Relaxed structures: Im-3m Fe(110) on F-43m BeS(110)

6 cells of Fe(110) on 2 of BeS(110), with [1-1-1] along [001]; the film is strained by −1.6% and −1.6% in the plane and +1.8% along its normal. The learned potential PET-MAD placed the film on the substrate, for up to three pairs of terminations. DFT then relaxed up to 6 Å on each side of the interface, with the rest of the substrate held and the rest of the film rigid, and the same atoms of each slab alone.

The interface (Be22Fe36S22), relaxed in r2SCAN+rVV10:
80
Lattice="0 4.8647 0 -6.8798 0 0 0 0 43.2" pbc="T T F"
S -5.162 3.59 6.833
S -1.722 3.59 6.833
Be -3.442 4.526 7.325
Be -0.002 4.526 7.325
S -6.878 1.22 8.641
S -3.438 1.22 8.641
Be -5.158 2.434 8.584
Be -1.718 2.434 8.584
S -5.159 3.641 10.339
S -1.72 3.641 10.339
Be -6.879 4.861 10.37
Be -3.439 4.861 10.37
S -3.44 1.216 12.063
S 0 1.216 12.063
Be -5.16 2.432 12.063
Be -1.72 2.432 12.063
Be -3.44 0 13.783
Be 0 0 13.783
S -5.16 3.648 13.783
S -1.72 3.648 13.783
S -3.44 1.216 15.503
S 0 1.216 15.503
Be -5.16 2.432 15.503
Be -1.72 2.432 15.503
Be -3.44 0 17.223
Be 0 0 17.223
S -5.16 3.648 17.223
S -1.72 3.648 17.223
S -3.44 1.216 18.943
S 0 1.216 18.943
Be -5.16 2.432 18.943
Be -1.72 2.432 18.943
Be -3.449 0.004 20.668
S -5.166 3.654 20.662
S -1.731 3.651 20.655
Be -0.008 4.862 20.654
S -3.459 1.231 22.396
S -0.011 1.226 22.357
Be -5.181 2.412 22.354
Be -1.729 2.425 22.355
S -1.73 3.699 24.039
Be -3.438 0.048 24.1
Be -6.877 0.067 24.08
S -5.18 3.564 24.115
Fe -5.929 2.034 25.993
Fe -1.375 0.311 26.062
Fe -1.406 2.688 26.104
Fe -3.646 3.66 26.073
Fe -3.635 1.214 26.232
Fe -5.908 4.538 26.184
Fe -0.195 1.196 28.109
Fe -4.788 2.824 28.135
Fe -0.201 3.621 28.137
Fe -4.786 0.39 28.187
Fe -2.482 2.006 28.17
Fe -2.491 4.435 28.15
Fe -1.337 0.385 30.183
Fe -3.631 1.197 30.199
Fe -5.928 2.007 30.182
Fe -1.337 2.817 30.183
Fe -3.635 3.628 30.192
Fe -5.933 4.437 30.187
Fe -4.782 0.386 32.225
Fe -0.196 1.197 32.225
Fe -2.489 2.008 32.225
Fe -4.782 2.819 32.225
Fe -0.196 3.63 32.225
Fe -2.489 4.44 32.225
Fe -1.342 0.386 34.28
Fe -3.636 1.197 34.28
Fe -5.929 2.008 34.28
Fe -1.342 2.819 34.28
Fe -3.636 3.63 34.28
Fe -5.929 4.44 34.28
Fe -4.782 0.386 36.335
Fe -0.196 1.197 36.335
Fe -2.489 2.008 36.335
Fe -4.782 2.819 36.335
Fe -0.196 3.63 36.335
Fe -2.489 4.44 36.335

The strained slab of Im-3m Fe(110) alone (Fe36), relaxed in r2SCAN+rVV10:
36
Lattice="0 4.8647 0 -6.8798 0 0 0 0 24" pbc="T T F"
Fe -1.605 0.164 6.919
Fe -3.899 0.975 6.919
Fe -6.192 1.786 6.919
Fe -1.605 2.596 6.919
Fe -3.899 3.407 6.919
Fe -6.192 4.218 6.919
Fe -5.045 0.164 8.94
Fe -0.459 0.975 8.94
Fe -2.752 1.786 8.94
Fe -5.045 2.596 8.94
Fe -0.459 3.407 8.94
Fe -2.752 4.218 8.94
Fe -1.605 0.164 10.982
Fe -3.899 0.975 10.982
Fe -6.192 1.786 10.982
Fe -1.605 2.596 10.982
Fe -3.899 3.407 10.982
Fe -6.192 4.218 10.982
Fe -5.045 0.164 13.027
Fe -0.459 0.975 13.027
Fe -2.752 1.786 13.027
Fe -5.045 2.596 13.027
Fe -0.459 3.407 13.027
Fe -2.752 4.218 13.027
Fe -1.605 0.164 15.082
Fe -3.899 0.975 15.082
Fe -6.192 1.786 15.082
Fe -1.605 2.596 15.082
Fe -3.899 3.407 15.082
Fe -6.192 4.218 15.082
Fe -5.045 0.164 17.137
Fe -0.459 0.975 17.137
Fe -2.752 1.786 17.137
Fe -5.045 2.596 17.137
Fe -0.459 3.407 17.137
Fe -2.752 4.218 17.137
